Relaxed structures: Fm-3m PbSe(100) on Fm-3m MgSe(100)

4 cells of PbSe(100) on 5 of MgSe(100), with [01-1] along [01-3]; the film is strained by −0.8% and −0.8% in the plane and +0.5% along its normal. The learned potential PET-MAD placed the film on the substrate, for up to three pairs of terminations. DFT then relaxed up to 6 Å on each side of the interface, with the rest of the substrate held and the rest of the film rigid, and the same atoms of each slab alone.

The interface (35 Mg, 32 Pb and 67 Se atoms), relaxed in r2SCAN+rVV10:
134
Lattice="3.8544 7.7089 0 -7.7089 3.8544 0 0 0 56" pbc="T T F"
Se -1.921 1.92 7.35
Se -5.775 5.774 7.35
Se -1.921 5.774 7.35
Se 1.933 5.774 7.35
Se -1.921 9.629 7.35
Mg -3.849 3.851 7.563
Mg 0.005 3.851 7.563
Mg -3.849 7.705 7.563
Mg 0.005 7.705 7.563
Mg -3.849 11.56 7.563
Mg -1.926 1.928 10.087
Mg -5.781 5.783 10.087
Mg -1.926 5.783 10.087
Mg 1.928 5.783 10.087
Mg -1.926 9.637 10.087
Se -3.856 3.852 10.194
Se -0.002 3.852 10.194
Se -3.856 7.706 10.194
Se -0.002 7.706 10.194
Se 3.853 7.706 10.194
Mg 0 0 12.881
Se -1.927 1.927 12.881
Mg -3.854 3.854 12.881
Mg 0 3.854 12.881
Se -5.782 5.782 12.881
Se -1.927 5.782 12.881
Se 1.927 5.782 12.881
Mg -3.854 7.709 12.881
Mg 0 7.709 12.881
Se -1.927 9.636 12.881
Se 0 0 15.607
Mg -1.927 1.927 15.607
Se -3.854 3.854 15.607
Se 0 3.854 15.607
Mg -5.782 5.782 15.607
Mg -1.927 5.782 15.607
Mg 1.927 5.782 15.607
Se -3.854 7.709 15.607
Se 0 7.709 15.607
Mg -1.927 9.636 15.607
Mg 0 0 18.332
Se -1.927 1.927 18.332
Mg -3.854 3.854 18.332
Mg 0 3.854 18.332
Se -5.782 5.782 18.332
Se -1.927 5.782 18.332
Se 1.927 5.782 18.332
Mg -3.854 7.709 18.332
Mg 0 7.709 18.332
Se -1.927 9.636 18.332
Se 0.008 0.027 21.032
Se 0.009 3.83 21.019
Se -3.836 7.701 21.028
Se -0.029 7.705 21.017
Mg -1.966 1.939 21.111
Se -3.867 3.851 21.125
Mg -1.943 5.733 21.11
Mg -5.745 5.77 21.1
Mg 1.935 5.789 21.085
Mg -1.925 9.665 21.108
Mg -0.025 0.034 23.647
Mg 0.022 3.852 23.614
Mg -3.833 7.712 23.637
Mg -0.018 7.681 23.61
Se 1.937 5.798 23.762
Se -1.943 1.898 23.853
Se -1.892 5.743 23.871
Se -5.768 5.828 23.912
Se -1.981 9.623 23.882
Mg -3.874 3.808 24.088
Se -4.018 3.584 26.942
Pb 0.846 8.387 27.137
Se -0.201 1.584 27.21
Pb -1.184 4.593 27.16
Pb -5.074 6.433 27.181
Se -2.156 7.4 27.222
Pb -3.077 10.238 27.173
Se 1.739 5.472 27.277
Se 0.754 8.385 30.04
Pb -0.202 1.613 30.106
Pb -4.052 3.558 30.134
Se -1.18 4.506 30.085
Pb 1.726 5.472 30.131
Se -5.027 6.42 30.142
Pb -2.139 7.401 30.11
Se -3.07 10.29 30.109
Se -0.206 1.61 33.257
Se -4.06 3.537 33.257
Pb -1.17 4.501 33.257
Se 1.721 5.465 33.257
Pb -5.024 6.428 33.257
Se -2.133 7.392 33.257
Pb 0.758 8.356 33.257
Pb -3.097 10.283 33.257
Pb -0.206 1.61 36.344
Pb -4.06 3.537 36.344
Se -1.17 4.501 36.344
Pb 1.721 5.465 36.344
Se -5.024 6.428 36.344
Pb -2.133 7.392 36.344
Se 0.758 8.356 36.344
Se -3.097 10.283 36.344
Se -0.206 1.61 39.431
Se -4.06 3.537 39.431
Pb -1.17 4.501 39.431
Se 1.721 5.465 39.431
Pb -5.024 6.428 39.431
Se -2.133 7.392 39.431
Pb 0.758 8.356 39.431
Pb -3.097 10.283 39.431
Pb -0.206 1.61 42.517
Pb -4.06 3.537 42.517
Se -1.17 4.501 42.517
Pb 1.721 5.465 42.517
Se -5.024 6.428 42.517
Pb -2.133 7.392 42.517
Se 0.758 8.356 42.517
Se -3.097 10.283 42.517
Se -0.201 1.601 45.712
Se -4.056 3.528 45.712
Pb -1.168 4.497 45.733
Se 1.726 5.456 45.712
Pb -5.022 6.424 45.733
Se -2.129 7.383 45.712
Pb 0.759 8.352 45.733
Pb -3.095 10.279 45.733
Pb -0.224 1.617 48.597
Pb -4.078 3.544 48.597
Se -1.177 4.494 48.635
Pb 1.704 5.472 48.597
Se -5.032 6.422 48.635
Pb -2.151 7.399 48.597
Se 0.75 8.349 48.635
Se -3.105 10.276 48.635

The strained slab of Fm-3m PbSe(100) alone (32 Pb and 32 Se atoms), relaxed in r2SCAN+rVV10:
64
Lattice="3.8544 7.7089 0 -7.7089 3.8544 0 0 0 34.56" pbc="T T F"
Se -0.214 1.599 6.557
Se -4.069 3.526 6.557
Pb -1.184 4.494 6.591
Se 1.713 5.453 6.557
Pb -5.039 6.421 6.591
Se -2.142 7.38 6.557
Pb 0.743 8.348 6.591
Pb -3.111 10.276 6.591
Pb -0.216 1.6 9.472
Pb -4.071 3.528 9.472
Se -1.178 4.49 9.482
Pb 1.711 5.455 9.472
Se -5.033 6.417 9.482
Pb -2.143 7.382 9.472
Se 0.749 8.345 9.482
Se -3.106 10.272 9.482
Se -0.215 1.602 12.65
Se -4.07 3.529 12.65
Pb -1.179 4.493 12.65
Se 1.712 5.456 12.65
Pb -5.034 6.42 12.65
Se -2.143 7.384 12.65
Pb 0.748 8.347 12.65
Pb -3.106 10.274 12.65
Pb -0.215 1.602 15.736
Pb -4.07 3.529 15.736
Se -1.179 4.493 15.736
Pb 1.712 5.456 15.736
Se -5.034 6.42 15.736
Pb -2.143 7.384 15.736
Se 0.748 8.347 15.736
Se -3.106 10.274 15.736
Se -0.215 1.602 18.823
Se -4.07 3.529 18.823
Pb -1.179 4.493 18.823
Se 1.712 5.456 18.823
Pb -5.034 6.42 18.823
Se -2.143 7.384 18.823
Pb 0.748 8.347 18.823
Pb -3.106 10.274 18.823
Pb -0.215 1.602 21.909
Pb -4.07 3.529 21.909
Se -1.179 4.493 21.909
Pb 1.712 5.456 21.909
Se -5.034 6.42 21.909
Pb -2.143 7.384 21.909
Se 0.748 8.347 21.909
Se -3.106 10.274 21.909
Se -0.211 1.593 25.104
Se -4.065 3.52 25.104
Pb -1.177 4.489 25.125
Se 1.716 5.447 25.104
Pb -5.032 6.416 25.125
Se -2.138 7.374 25.104
Pb 0.75 8.343 25.125
Pb -3.105 10.27 25.125
Pb -0.233 1.609 27.989
Pb -4.088 3.536 27.989
Se -1.187 4.486 28.028
Pb 1.694 5.463 27.989
Se -5.041 6.413 28.028
Pb -2.16 7.39 27.989
Se 0.74 8.34 28.028
Se -3.114 10.268 28.028
